Relaxed structures from a DFT study of [AlMe2(OiPr)]2 adsorbed on bare Cu(111)

They can include metastable forms and reference structures, such as a clean host or a free molecule. Learned potentials proposed many of the starting structures, and made any amorphous part.

A slab (Al2C10Cu108H26O2), relaxed in r2SCAN+rVV10 with the first 54 atoms held:
148
Lattice="13.0813 0 0 -6.5407 11.3288 0 0 0 30" pbc="T T F"
Cu 2.907 0 5
Cu 7.267 0 5
Cu 11.628 0 5
Cu 0.727 1.259 5
Cu 5.087 1.259 5
Cu 9.448 1.259 5
Cu -1.454 2.518 5
Cu 2.907 2.518 5
Cu 7.267 2.518 5
Cu 0.727 3.776 5
Cu 5.087 3.776 5
Cu 9.448 3.776 5
Cu -1.454 5.035 5
Cu 2.907 5.035 5
Cu 7.267 5.035 5
Cu -3.634 6.294 5
Cu 0.727 6.294 5
Cu 5.087 6.294 5
Cu -1.454 7.553 5
Cu 2.907 7.553 5
Cu 7.267 7.553 5
Cu -3.634 8.811 5
Cu 0.727 8.811 5
Cu 5.087 8.811 5
Cu -5.814 10.07 5
Cu -1.454 10.07 5
Cu 2.907 10.07 5
Cu 1.454 0 7.056
Cu 5.814 0 7.056
Cu 10.174 0 7.056
Cu -0.727 1.259 7.056
Cu 3.634 1.259 7.056
Cu 7.994 1.259 7.056
Cu 1.454 2.518 7.056
Cu 5.814 2.518 7.056
Cu 10.174 2.518 7.056
Cu -0.727 3.776 7.056
Cu 3.634 3.776 7.056
Cu 7.994 3.776 7.056
Cu -2.907 5.035 7.056
Cu 1.454 5.035 7.056
Cu 5.814 5.035 7.056
Cu -0.727 6.294 7.056
Cu 3.634 6.294 7.056
Cu 7.994 6.294 7.056
Cu -2.907 7.553 7.056
Cu 1.454 7.553 7.056
Cu 5.814 7.553 7.056
Cu -5.087 8.811 7.056
Cu -0.727 8.811 7.056
Cu 3.634 8.811 7.056
Cu -2.907 10.07 7.056
Cu 1.454 10.07 7.056
Cu 5.814 10.07 7.056
Cu 6.542 1.242 9.102
Cu 10.899 1.244 9.096
Cu 2.175 1.252 9.11
Cu -0.008 2.505 9.098
Cu 4.344 2.51 9.105
Cu 8.718 2.506 9.097
Cu 2.175 3.759 9.115
Cu 6.534 3.767 9.091
Cu 10.895 3.764 9.1
Cu -0.009 5.025 9.097
Cu 4.352 5.027 9.097
Cu 8.714 5.022 9.1
Cu -2.19 6.279 9.1
Cu 2.169 6.284 9.096
Cu 6.532 6.281 9.101
Cu -0.012 7.539 9.096
Cu 4.352 7.54 9.101
Cu 8.711 7.536 9.099
Cu -2.191 8.793 9.095
Cu 2.172 8.797 9.099
Cu 6.532 8.795 9.1
Cu -4.372 10.05 9.093
Cu -0.003 10.062 9.112
Cu 4.356 10.056 9.098
Cu -2.189 11.313 9.09
Cu 2.17 11.315 9.112
Cu 6.535 11.311 9.095
Cu 0.7 1.232 11.126
Cu 5.077 1.238 11.098
Cu 9.45 1.249 11.126
Cu 7.26 2.518 11.118
Cu 11.615 2.5 11.142
Cu 0.702 3.763 11.13
Cu 5.087 3.769 11.124
Cu 9.439 3.763 11.142
Cu -1.468 5.019 11.144
Cu 2.897 5.029 11.129
Cu 7.26 5.023 11.144
Cu 0.713 6.274 11.14
Cu 5.078 6.278 11.143
Cu 9.436 6.275 11.145
Cu -1.467 7.531 11.142
Cu 2.897 7.532 11.143
Cu 7.257 7.532 11.144
Cu -3.65 8.782 11.14
Cu 0.716 8.778 11.131
Cu 5.08 8.789 11.144
Cu -1.476 10.04 11.123
Cu 2.907 10.04 11.13
Cu 7.255 10.046 11.141
Cu -3.648 11.288 11.113
Cu 5.076 11.305 11.139
Cu 2.89 2.499 11.186
Cu 0.722 11.308 11.18
H 3.301 1.744 13.119
H 6.628 0.035 13.164
H 8.046 1.036 13.604
H -2.307 10.595 13.635
H 2.963 3.414 13.674
C 7.396 0.221 13.942
C 2.846 2.354 13.925
H 1.777 2.127 13.963
H 7.555 3.609 13.994
H 5.236 4.664 14.019
H 1.464 10.648 14.043
H -1.967 8.309 14.516
H -4.295 9.376 14.455
C -2.425 10.394 14.714
H -4.473 11.103 14.73
H -0.554 9.308 14.833
C -3.897 10.221 15.021
C 7.61 3.746 15.079
C 5.325 4.786 15.103
C -1.61 9.174 15.081
H 8.081 4.711 15.273
H 5.748 5.773 15.298
O 4.626 0.221 15.425
O 5.629 2.414 15.421
H 8.253 2.969 15.499
H 4.325 4.758 15.544
Al 6.397 0.741 15.56
Al 3.861 1.9 15.552
C 6.22 3.709 15.68
H -1.7 8.96 16.148
H -4.046 10.034 16.087
H 6.283 3.822 16.77
C 7.175 0.442 17.322
C 3.102 2.272 17.309
H 2.859 3.329 17.448
H 8.132 0.959 17.45
H 2.17 1.72 17.465
H 0.835 10.709 17.497
H 6.517 0.779 18.128
H 3.779 1.987 18.12

A slab (Al2C10Cu108H26O2), relaxed in r2SCAN+rVV10 with the first 54 atoms held:
148
Lattice="13.0813 0 0 -6.5407 11.3288 0 0 0 30" pbc="T T F"
Cu 2.907 0 5
Cu 7.267 0 5
Cu 11.628 0 5
Cu 0.727 1.259 5
Cu 5.087 1.259 5
Cu 9.448 1.259 5
Cu -1.454 2.518 5
Cu 2.907 2.518 5
Cu 7.267 2.518 5
Cu 0.727 3.776 5
Cu 5.087 3.776 5
Cu 9.448 3.776 5
Cu -1.454 5.035 5
Cu 2.907 5.035 5
Cu 7.267 5.035 5
Cu -3.634 6.294 5
Cu 0.727 6.294 5
Cu 5.087 6.294 5
Cu -1.454 7.553 5
Cu 2.907 7.553 5
Cu 7.267 7.553 5
Cu -3.634 8.811 5
Cu 0.727 8.811 5
Cu 5.087 8.811 5
Cu -5.814 10.07 5
Cu -1.454 10.07 5
Cu 2.907 10.07 5
Cu 1.454 0 7.056
Cu 5.814 0 7.056
Cu 10.174 0 7.056
Cu -0.727 1.259 7.056
Cu 3.634 1.259 7.056
Cu 7.994 1.259 7.056
Cu 1.454 2.518 7.056
Cu 5.814 2.518 7.056
Cu 10.174 2.518 7.056
Cu -0.727 3.776 7.056
Cu 3.634 3.776 7.056
Cu 7.994 3.776 7.056
Cu -2.907 5.035 7.056
Cu 1.454 5.035 7.056
Cu 5.814 5.035 7.056
Cu -0.727 6.294 7.056
Cu 3.634 6.294 7.056
Cu 7.994 6.294 7.056
Cu -2.907 7.553 7.056
Cu 1.454 7.553 7.056
Cu 5.814 7.553 7.056
Cu -5.087 8.811 7.056
Cu -0.727 8.811 7.056
Cu 3.634 8.811 7.056
Cu -2.907 10.07 7.056
Cu 1.454 10.07 7.056
Cu 5.814 10.07 7.056
Cu 2.171 1.25 9.097
Cu 6.533 1.243 9.1
Cu 10.889 1.243 9.097
Cu -0.009 2.507 9.098
Cu 4.353 2.504 9.101
Cu 8.71 2.498 9.095
Cu 2.176 3.765 9.097
Cu 6.532 3.758 9.101
Cu 10.895 3.767 9.111
Cu -0.013 5.022 9.112
Cu 4.356 5.02 9.1
Cu 8.709 5.018 9.091
Cu -2.184 6.274 9.106
Cu 2.179 6.28 9.095
Cu 6.532 6.276 9.095
Cu -0.002 7.541 9.091
Cu 4.354 7.538 9.1
Cu 8.714 7.549 9.106
Cu -2.197 8.803 9.107
Cu 2.177 8.797 9.099
Cu 6.531 8.799 9.098
Cu -4.368 10.056 9.112
Cu -0.004 10.057 9.094
Cu 4.351 10.057 9.101
Cu -2.188 11.318 9.097
Cu 2.171 11.312 9.1
Cu 6.53 11.319 9.096
Cu 0.716 1.238 11.136
Cu 5.08 1.243 11.143
Cu 9.432 1.236 11.14
Cu 2.9 2.501 11.144
Cu 7.253 2.494 11.145
Cu 11.616 2.482 11.127
Cu 0.729 3.748 11.127
Cu 9.419 3.747 11.123
Cu 5.077 3.756 11.144
Cu 2.9 5.015 11.14
Cu 7.25 5.012 11.14
Cu 0.734 6.282 11.125
Cu 5.072 6.271 11.143
Cu 9.422 6.266 11.109
Cu -1.449 7.54 11.108
Cu 2.899 7.535 11.144
Cu 7.237 7.527 11.123
Cu 0.722 8.797 11.137
Cu 5.069 8.791 11.142
Cu 2.894 10.05 11.145
Cu -1.45 10.064 11.124
Cu 7.239 10.056 11.127
Cu -3.642 11.326 11.127
Cu 0.719 11.31 11.147
Cu 5.07 11.307 11.143
Cu -1.462 5.01 11.178
Cu -3.648 8.796 11.178
H -1.551 5.566 13.149
H -3.565 8.229 13.152
H -2.168 3.972 13.689
H -0.679 8.113 13.697
H -3.094 9.886 13.654
H -0.448 4.359 13.879
C -1.46 4.772 13.921
C -3.722 9.027 13.909
H -4.768 9.343 13.863
H 8.405 4.408 14.036
H 7.265 6.688 14.052
H 1.673 7.776 14.405
H 0.746 6.294 14.586
H 0.523 10.043 14.659
C -0.411 8.117 14.767
C 0.856 7.314 14.962
C 8.223 4.327 15.112
C 7.089 6.568 15.126
H -1.181 10.117 15.093
C -0.26 9.548 15.237
H 7.273 3.81 15.256
H 6.112 6.1 15.257
O -1.505 7.489 15.484
H 9.01 3.71 15.555
Al -1.913 5.689 15.608
O -3.631 6.357 15.564
H 7.051 7.556 15.591
Al -3.225 8.157 15.607
C 8.172 5.704 15.742
H 1.127 7.277 16.02
H 0.009 9.574 16.295
H 8.006 5.612 16.822
C -1.453 4.885 17.322
C -3.634 8.997 17.317
H -0.374 4.732 17.42
H -3.167 9.982 17.407
H -1.915 3.902 17.457
H -4.707 9.154 17.461
H -1.766 5.506 18.166
H -3.28 8.399 18.162

A slab (Al2C10Cu108H26O2), relaxed in r2SCAN+rVV10 with the first 54 atoms held:
148
Lattice="13.0813 0 0 -6.5407 11.3288 0 0 0 30" pbc="T T F"
Cu 2.907 0 5
Cu 7.267 0 5
Cu 11.628 0 5
Cu 0.727 1.259 5
Cu 5.087 1.259 5
Cu 9.448 1.259 5
Cu -1.454 2.518 5
Cu 2.907 2.518 5
Cu 7.267 2.518 5
Cu 0.727 3.776 5
Cu 5.087 3.776 5
Cu 9.448 3.776 5
Cu -1.454 5.035 5
Cu 2.907 5.035 5
Cu 7.267 5.035 5
Cu -3.634 6.294 5
Cu 0.727 6.294 5
Cu 5.087 6.294 5
Cu -1.454 7.553 5
Cu 2.907 7.553 5
Cu 7.267 7.553 5
Cu -3.634 8.811 5
Cu 0.727 8.811 5
Cu 5.087 8.811 5
Cu -5.814 10.07 5
Cu -1.454 10.07 5
Cu 2.907 10.07 5
Cu 1.454 0 7.056
Cu 5.814 0 7.056
Cu 10.174 0 7.056
Cu -0.727 1.259 7.056
Cu 3.634 1.259 7.056
Cu 7.994 1.259 7.056
Cu 1.454 2.518 7.056
Cu 5.814 2.518 7.056
Cu 10.174 2.518 7.056
Cu -0.727 3.776 7.056
Cu 3.634 3.776 7.056
Cu 7.994 3.776 7.056
Cu -2.907 5.035 7.056
Cu 1.454 5.035 7.056
Cu 5.814 5.035 7.056
Cu -0.727 6.294 7.056
Cu 3.634 6.294 7.056
Cu 7.994 6.294 7.056
Cu -2.907 7.553 7.056
Cu 1.454 7.553 7.056
Cu 5.814 7.553 7.056
Cu -5.087 8.811 7.056
Cu -0.727 8.811 7.056
Cu 3.634 8.811 7.056
Cu -2.907 10.07 7.056
Cu 1.454 10.07 7.056
Cu 5.814 10.07 7.056
Cu 2.171 1.242 9.1
Cu 6.531 1.249 9.097
Cu 10.893 1.248 9.098
Cu -0.008 2.502 9.1
Cu 4.35 2.502 9.097
Cu 8.712 2.508 9.098
Cu 2.17 3.756 9.094
Cu 6.532 3.765 9.099
Cu 10.894 3.763 9.1
Cu -0.01 5.017 9.098
Cu 4.355 5.026 9.11
Cu 8.716 5.023 9.098
Cu -2.186 6.279 9.1
Cu 2.169 6.277 9.089
Cu 6.529 6.28 9.112
Cu -0.009 7.537 9.093
Cu 4.357 7.533 9.105
Cu 8.718 7.539 9.097
Cu -2.187 8.797 9.1
Cu 2.174 8.808 9.105
Cu 6.539 8.8 9.094
Cu -4.364 10.056 9.1
Cu -0.01 10.059 9.096
Cu 4.346 10.061 9.107
Cu -2.189 11.316 9.1
Cu 2.174 11.314 9.113
Cu 6.536 11.315 9.096
Cu 0.718 1.241 11.145
Cu 5.071 1.237 11.143
Cu 9.44 1.253 11.132
Cu 2.893 2.495 11.139
Cu 7.257 2.496 11.138
Cu 11.62 2.502 11.143
Cu 5.077 3.743 11.129
Cu 0.712 3.753 11.143
Cu 9.44 3.759 11.143
Cu -1.464 5.015 11.143
Cu 2.88 5.003 11.119
Cu 7.267 5.009 11.132
Cu 0.709 6.271 11.131
Cu 9.44 6.274 11.141
Cu -1.468 7.53 11.141
Cu 2.883 7.525 11.104
Cu 7.271 7.538 11.13
Cu -3.641 8.792 11.143
Cu 0.698 8.789 11.121
Cu 5.089 8.796 11.111
Cu -1.47 10.05 11.141
Cu 7.262 10.055 11.137
Cu -3.646 11.308 11.143
Cu 0.702 11.314 11.128
Cu 5.088 11.322 11.128
Cu 5.078 6.271 11.179
Cu 2.896 10.053 11.181
H 4.716 6.764 13.234
H 3.299 9.504 13.226
H 1.679 6.92 13.554
H 4.512 5.046 13.686
H 1.803 10.381 13.678
H 6.035 5.872 14.035
C 4.948 6 14.002
C 2.829 10.155 13.99
H 3.383 11.099 14.011
H 6.535 8.406 14.143
H 5.816 10.023 14.164
H 0.486 4.888 14.316
H -0.677 7.168 14.274
C 1.407 6.801 14.618
H 0.241 8.627 14.626
H 2.199 4.786 14.701
C 6.446 9.326 14.725
H -5.639 9.766 14.811
C 1.276 5.327 14.93
C 0.133 7.57 14.887
O 2.488 7.365 15.397
Al 4.164 6.653 15.69
Al 2.887 9.146 15.684
H -0.147 7.491 15.94
H 1.031 5.178 15.984
O 4.564 8.43 15.957
C 5.857 9.06 16.097
H 5.084 11.05 16.394
H 6.489 8.346 16.638
C 5.708 10.322 16.921
H 6.683 10.78 17.088
H 3.949 4.569 17.169
H 0.977 9.998 17.166
C 4.322 5.587 17.313
C 2.059 9.88 17.289
H 2.451 10.868 17.546
H 5.362 5.489 17.642
H 5.25 10.107 17.887
H 3.762 6.022 18.146
H 2.212 9.235 18.16

A slab (Al2C10Cu108H26O2), relaxed in r2SCAN+rVV10 with the first 54 atoms held:
148
Lattice="13.0813 0 0 -6.5407 11.3288 0 0 0 30" pbc="T T F"
Cu 2.907 0 5
Cu 7.267 0 5
Cu 11.628 0 5
Cu 0.727 1.259 5
Cu 5.087 1.259 5
Cu 9.448 1.259 5
Cu -1.454 2.518 5
Cu 2.907 2.518 5
Cu 7.267 2.518 5
Cu 0.727 3.776 5
Cu 5.087 3.776 5
Cu 9.448 3.776 5
Cu -1.454 5.035 5
Cu 2.907 5.035 5
Cu 7.267 5.035 5
Cu -3.634 6.294 5
Cu 0.727 6.294 5
Cu 5.087 6.294 5
Cu -1.454 7.553 5
Cu 2.907 7.553 5
Cu 7.267 7.553 5
Cu -3.634 8.811 5
Cu 0.727 8.811 5
Cu 5.087 8.811 5
Cu -5.814 10.07 5
Cu -1.454 10.07 5
Cu 2.907 10.07 5
Cu 1.454 0 7.056
Cu 5.814 0 7.056
Cu 10.174 0 7.056
Cu -0.727 1.259 7.056
Cu 3.634 1.259 7.056
Cu 7.994 1.259 7.056
Cu 1.454 2.518 7.056
Cu 5.814 2.518 7.056
Cu 10.174 2.518 7.056
Cu -0.727 3.776 7.056
Cu 3.634 3.776 7.056
Cu 7.994 3.776 7.056
Cu -2.907 5.035 7.056
Cu 1.454 5.035 7.056
Cu 5.814 5.035 7.056
Cu -0.727 6.294 7.056
Cu 3.634 6.294 7.056
Cu 7.994 6.294 7.056
Cu -2.907 7.553 7.056
Cu 1.454 7.553 7.056
Cu 5.814 7.553 7.056
Cu -5.087 8.811 7.056
Cu -0.727 8.811 7.056
Cu 3.634 8.811 7.056
Cu -2.907 10.07 7.056
Cu 1.454 10.07 7.056
Cu 5.814 10.07 7.056
Cu 2.17 1.25 9.097
Cu 6.531 1.247 9.096
Cu 10.892 1.244 9.1
Cu -0.01 2.504 9.1
Cu 4.352 2.507 9.1
Cu 8.71 2.502 9.098
Cu 2.173 3.764 9.1
Cu 6.533 3.76 9.099
Cu 10.89 3.757 9.098
Cu -0.008 5.019 9.091
Cu 4.355 5.021 9.101
Cu 8.715 5.024 9.114
Cu -2.195 6.275 9.101
Cu 2.178 6.28 9.097
Cu 6.533 6.279 9.099
Cu 0.001 7.544 9.103
Cu 4.357 7.54 9.098
Cu 8.715 7.532 9.108
Cu -2.189 8.801 9.089
Cu 2.169 8.798 9.114
Cu 6.535 8.8 9.097
Cu -4.372 10.062 9.093
Cu -0.003 10.051 9.112
Cu 4.356 10.057 9.098
Cu -2.189 11.321 9.093
Cu 2.173 11.316 9.099
Cu 6.531 11.318 9.1
Cu 0.714 1.239 11.142
Cu 5.075 1.242 11.14
Cu 9.437 1.24 11.143
Cu 2.896 2.497 11.142
Cu 7.255 2.498 11.143
Cu 11.617 2.493 11.142
Cu 0.719 3.748 11.139
Cu 9.437 3.746 11.136
Cu 5.075 3.754 11.143
Cu -1.457 5.002 11.122
Cu 2.899 5.01 11.141
Cu 7.249 5.011 11.135
Cu 0.721 6.256 11.117
Cu 5.077 6.271 11.143
Cu -1.467 7.534 11.096
Cu 2.908 7.524 11.131
Cu 7.246 7.537 11.13
Cu -3.65 8.808 11.114
Cu 5.076 8.793 11.141
Cu -1.477 10.061 11.12
Cu 2.905 10.059 11.132
Cu 7.254 10.053 11.139
Cu -3.652 11.319 11.132
Cu 0.716 11.322 11.131
Cu 5.078 11.311 11.143
Cu 9.435 6.272 11.182
Cu 0.72 8.79 11.187
H -2.881 6.779 13.23
H 0.104 8.23 13.207
H -2.483 9.898 13.511
H 0.953 9.733 13.69
H 8.517 6.949 13.796
H 1.677 8.158 14.033
C 0.729 8.703 13.989
H -1.11 5.021 14.081
H 9.414 5.468 14.138
H 0.525 5.699 14.118
C -3.576 6.557 14.062
H -4.53 11.083 14.241
H 4.301 0.906 14.278
H -4.647 9.362 14.582
C -2.629 10.147 14.578
H 0.226 4.072 14.742
C -0.19 5.079 14.667
H -0.799 11.303 14.667
C -4.112 10.277 14.85
C 4.677 0.085 14.893
O -2.092 9.048 15.346
Al -2.837 7.394 15.686
Al -0.319 8.629 15.659
H 4.565 0.35 15.947
O -1.06 6.961 15.912
H -4.292 10.499 15.904
C -0.45 5.659 16.045
H 1.55 6.403 16.347
H -1.173 5.031 16.58
C 0.814 5.785 16.87
H 1.26 4.803 17.03
H 8.233 7.741 17.238
H 0.523 10.516 17.173
C 0.399 9.434 17.282
C -3.848 7.313 17.35
H 1.385 9.035 17.542
H 9.09 6.285 17.698
H 0.605 6.237 17.84
H -0.253 9.271 18.145
H -3.352 7.86 18.158

A slab (Al2C10Cu108H26O2), relaxed in rev-vdW-DF2 with the first 54 atoms held:
148
Lattice="13.2553 0 0 -6.6277 11.4794 0 0 0 30.399" pbc="T T F"
Cu 2.946 0 5.066
Cu 7.364 0 5.066
Cu 11.783 0 5.066
Cu 0.737 1.276 5.066
Cu 5.155 1.276 5.066
Cu 9.574 1.276 5.066
Cu -1.473 2.551 5.066
Cu 2.946 2.551 5.066
Cu 7.364 2.551 5.066
Cu 0.737 3.826 5.066
Cu 5.155 3.826 5.066
Cu 9.574 3.826 5.066
Cu -1.473 5.102 5.066
Cu 2.946 5.102 5.066
Cu 7.364 5.102 5.066
Cu -3.682 6.378 5.066
Cu 0.737 6.378 5.066
Cu 5.155 6.378 5.066
Cu -1.473 7.654 5.066
Cu 2.946 7.654 5.066
Cu 7.364 7.654 5.066
Cu -3.682 8.928 5.066
Cu 0.737 8.928 5.066
Cu 5.155 8.928 5.066
Cu -5.891 10.204 5.066
Cu -1.473 10.204 5.066
Cu 2.946 10.204 5.066
Cu 1.473 0 7.15
Cu 5.891 0 7.15
Cu 10.309 0 7.15
Cu -0.737 1.276 7.15
Cu 3.682 1.276 7.15
Cu 8.1 1.276 7.15
Cu 1.473 2.551 7.15
Cu 5.891 2.551 7.15
Cu 10.309 2.551 7.15
Cu -0.737 3.826 7.15
Cu 3.682 3.826 7.15
Cu 8.1 3.826 7.15
Cu -2.946 5.102 7.15
Cu 1.473 5.102 7.15
Cu 5.891 5.102 7.15
Cu -0.737 6.378 7.15
Cu 3.682 6.378 7.15
Cu 8.1 6.378 7.15
Cu -2.946 7.654 7.15
Cu 1.473 7.654 7.15
Cu 5.891 7.654 7.15
Cu -5.155 8.928 7.15
Cu -0.737 8.928 7.15
Cu 3.682 8.928 7.15
Cu -2.946 10.204 7.15
Cu 1.473 10.204 7.15
Cu 5.891 10.204 7.15
Cu 2.197 1.262 9.216
Cu 6.617 1.256 9.22
Cu 11.032 1.256 9.216
Cu -0.012 2.535 9.218
Cu 4.409 2.533 9.22
Cu 8.824 2.529 9.216
Cu 2.202 3.81 9.217
Cu 6.616 3.805 9.22
Cu 11.037 3.812 9.227
Cu -0.013 5.085 9.226
Cu 4.41 5.083 9.22
Cu 8.823 5.081 9.212
Cu -2.217 6.356 9.223
Cu 2.205 6.36 9.215
Cu 6.616 6.355 9.215
Cu -0.006 7.638 9.211
Cu 4.409 7.634 9.22
Cu 8.827 7.642 9.222
Cu -2.226 8.915 9.222
Cu 2.202 8.91 9.219
Cu 6.615 8.912 9.217
Cu -4.429 10.186 9.227
Cu -0.007 10.187 9.214
Cu 4.407 10.186 9.22
Cu -2.219 11.465 9.217
Cu 2.198 11.459 9.22
Cu 6.615 11.465 9.216
Cu 0.721 1.248 11.288
Cu 9.554 1.246 11.291
Cu 5.142 1.251 11.293
Cu 2.933 2.526 11.293
Cu 7.346 2.521 11.294
Cu 11.766 2.513 11.278
Cu 0.731 3.793 11.278
Cu 5.14 3.799 11.293
Cu 9.544 3.792 11.277
Cu -1.486 5.072 11.309
Cu 2.933 5.075 11.29
Cu 7.345 5.072 11.291
Cu 5.136 6.348 11.293
Cu 9.548 6.342 11.264
Cu 0.736 6.358 11.273
Cu -1.477 7.633 11.262
Cu 2.933 7.628 11.294
Cu 7.332 7.62 11.273
Cu -3.701 8.904 11.308
Cu 0.725 8.905 11.287
Cu 5.133 8.901 11.291
Cu -1.478 10.188 11.276
Cu 2.928 10.176 11.294
Cu 7.335 10.182 11.277
Cu -3.695 11.465 11.278
Cu 0.723 11.453 11.295
Cu 5.134 11.451 11.293
H -1.633 5.561 13.383
H -3.501 8.438 13.374
H -0.714 8.22 13.936
H -1.842 3.922 14.083
H -0.239 4.698 14.117
H -5.052 9.018 14.064
H -3.63 10.092 14.071
C -1.321 4.884 14.213
C -3.958 9.047 14.189
H 8.708 4.237 14.392
H 7.333 6.405 14.373
H 1.622 8.176 14.788
H 0.257 10.335 14.814
C -0.515 8.333 15.023
H 0.829 6.617 15.071
H -1.488 10.282 15.12
C 0.817 7.681 15.352
C -0.529 9.81 15.379
C 8.566 4.186 15.484
C 7.22 6.316 15.466
H 7.662 3.592 15.684
H 6.292 5.763 15.67
O -1.585 7.648 15.734
O -3.635 6.345 15.807
H 9.421 3.655 15.929
Al -1.853 5.806 15.879
H 7.107 7.325 15.893
Al -3.366 8.187 15.869
C 8.411 5.583 16.064
H 1.033 7.769 16.428
H -0.342 9.948 16.455
H 8.295 5.518 17.162
C -1.363 5.093 17.637
C -3.826 8.944 17.617
H -3.437 9.97 17.73
H -1.748 4.073 17.8
H -0.269 5.037 17.759
H -4.915 9.006 17.775
H -3.41 8.348 18.445
H -1.748 5.722 18.456

A slab (Al2C10Cu108H26O2), relaxed in vdW-DF2 with the first 54 atoms held:
148
Lattice="13.7917 0 0 -6.8958 11.9439 0 0 0 31.629" pbc="T T F"
Cu 3.065 0 5.271
Cu 7.662 0 5.271
Cu 12.259 0 5.271
Cu 0.766 1.327 5.271
Cu 5.363 1.327 5.271
Cu 9.961 1.327 5.271
Cu -1.533 2.655 5.271
Cu 3.065 2.655 5.271
Cu 7.662 2.655 5.271
Cu 0.767 3.981 5.271
Cu 5.363 3.981 5.271
Cu 9.961 3.981 5.271
Cu -1.533 5.308 5.271
Cu 3.065 5.308 5.271
Cu 7.662 5.308 5.271
Cu -3.831 6.636 5.271
Cu 0.766 6.636 5.271
Cu 5.363 6.636 5.271
Cu -1.533 7.963 5.271
Cu 3.065 7.963 5.271
Cu 7.662 7.963 5.271
Cu -3.831 9.289 5.271
Cu 0.767 9.289 5.271
Cu 5.363 9.289 5.271
Cu -6.13 10.617 5.271
Cu -1.533 10.617 5.271
Cu 3.065 10.617 5.271
Cu 1.533 0 7.439
Cu 6.13 0 7.439
Cu 10.726 0 7.439
Cu -0.766 1.327 7.439
Cu 3.831 1.327 7.439
Cu 8.428 1.327 7.439
Cu 1.533 2.655 7.439
Cu 6.13 2.655 7.439
Cu 10.726 2.655 7.439
Cu -0.766 3.981 7.439
Cu 3.831 3.981 7.439
Cu 8.428 3.981 7.439
Cu -3.065 5.308 7.439
Cu 1.533 5.308 7.439
Cu 6.13 5.308 7.439
Cu -0.767 6.636 7.439
Cu 3.831 6.636 7.439
Cu 8.428 6.636 7.439
Cu -3.065 7.963 7.439
Cu 1.533 7.963 7.439
Cu 6.13 7.963 7.439
Cu -5.363 9.289 7.439
Cu -0.767 9.289 7.439
Cu 3.831 9.289 7.439
Cu -3.065 10.617 7.439
Cu 1.533 10.617 7.439
Cu 6.13 10.617 7.439
Cu 2.281 1.303 9.587
Cu 6.88 1.297 9.591
Cu 11.474 1.296 9.588
Cu -0.016 2.628 9.588
Cu 4.582 2.626 9.591
Cu 9.175 2.62 9.586
Cu 2.285 3.955 9.589
Cu 6.878 3.951 9.592
Cu 11.476 3.953 9.591
Cu -0.015 5.281 9.591
Cu 4.582 5.279 9.592
Cu 9.174 5.278 9.584
Cu -2.315 6.606 9.587
Cu 2.286 6.608 9.589
Cu 6.877 6.604 9.588
Cu -0.011 7.936 9.584
Cu 4.582 7.934 9.592
Cu 9.175 7.939 9.587
Cu -2.316 9.264 9.588
Cu 2.285 9.26 9.591
Cu 6.877 9.261 9.589
Cu -4.614 10.591 9.592
Cu -0.011 10.588 9.586
Cu 4.58 10.588 9.591
Cu -2.314 11.918 9.588
Cu 2.282 11.913 9.591
Cu 6.878 11.919 9.587
Cu 12.236 2.604 11.738
Cu 0.747 3.938 11.745
Cu 9.924 3.932 11.733
Cu -1.555 5.268 11.74
Cu 0.749 6.596 11.748
Cu 9.927 6.593 11.726
Cu -1.545 7.923 11.732
Cu 7.628 7.916 11.745
Cu -3.854 9.247 11.74
Cu -1.545 10.582 11.736
Cu 7.628 10.577 11.74
Cu -3.853 11.912 11.738
Cu 0.742 1.285 11.75
Cu 5.341 1.287 11.754
Cu 9.934 1.283 11.751
Cu 3.042 2.615 11.753
Cu 7.635 2.61 11.757
Cu 5.34 3.94 11.756
Cu 3.042 5.267 11.755
Cu 7.635 5.265 11.757
Cu 5.337 6.592 11.757
Cu 3.041 7.92 11.758
Cu 0.745 9.248 11.754
Cu 5.337 9.246 11.755
Cu 3.04 10.573 11.756
Cu 0.744 11.901 11.757
Cu 5.336 11.9 11.753
H -1.966 5.459 14.14
H -3.674 9.105 14.1
H -0.856 8.128 14.675
H 10.931 4.095 14.812
H -3.337 10.623 14.943
C -2.072 4.824 15.031
H 8.274 4.983 15.031
C -3.904 9.688 15.005
H -4.966 9.954 14.955
H -1.139 4.26 15.143
H 7.389 7.437 15.068
H 1.431 7.547 15.512
H 0.573 9.95 15.621
H 0.325 6.19 15.712
C -0.627 8.157 15.748
H -1.132 10.275 15.923
C 0.538 7.208 16.044
C 8.119 4.947 16.113
C 7.255 7.334 16.149
C -0.31 9.598 16.162
H 7.112 4.569 16.304
H 6.241 6.974 16.337
H 8.828 4.237 16.545
O 9.641 6.842 16.465
O -1.841 7.695 16.459
Al -2.506 5.933 16.615
H 7.349 8.321 16.609
Al -3.49 8.601 16.61
C 8.275 6.344 16.724
H 0.756 7.192 17.116
H -0.108 9.652 17.234
H 8.159 6.286 17.812
C -2.274 5.194 18.43
C -3.782 9.337 18.417
H 10.901 4.303 18.594
H -1.237 4.889 18.613
H -4.827 9.619 18.586
H -3.187 10.242 18.585
H -2.538 5.917 19.209
H -3.509 8.624 19.202

The free adsorbate (Al2C10H26O2), relaxed in rev-vdW-DF2:
40
Al2C10H26O2
Al -1.267 -0.53 0.362
C -2.852 -0.03 -0.688
H -3.294 -0.907 -1.191
H -3.656 0.409 -0.075
H -2.612 0.701 -1.478
C -1.387 -1.744 1.904
H -1.852 -2.713 1.656
H -1.997 -1.308 2.712
H -0.397 -1.962 2.337
C 0.61 3.047 1.641
C -0.612 2.265 1.182
C -1.634 2.102 2.297
O -0.197 0.959 0.72
H 1.105 2.526 2.474
H 1.335 3.175 0.824
H 0.312 4.049 1.983
H -1.082 2.787 0.328
H -1.19 1.562 3.146
H -2.52 1.548 1.952
H -1.973 3.087 2.647
Al 1.263 0.531 -0.363
C 2.846 0.029 0.69
H 3.296 0.905 1.186
H 3.646 -0.421 0.078
H 2.601 -0.695 1.484
C 1.389 1.745 -1.905
H 1.861 2.71 -1.658
H 1.998 1.304 -2.712
H 0.4 1.968 -2.339
C -0.608 -3.048 -1.644
C 0.61 -2.262 -1.183
C 1.636 -2.1 -2.294
O 0.192 -0.956 -0.724
H -1.101 -2.531 -2.481
H -1.335 -3.174 -0.829
H -0.307 -4.05 -1.98
H 1.079 -2.782 -0.326
H 1.194 -1.564 -3.147
H 2.519 -1.544 -1.948
H 1.979 -3.086 -2.64
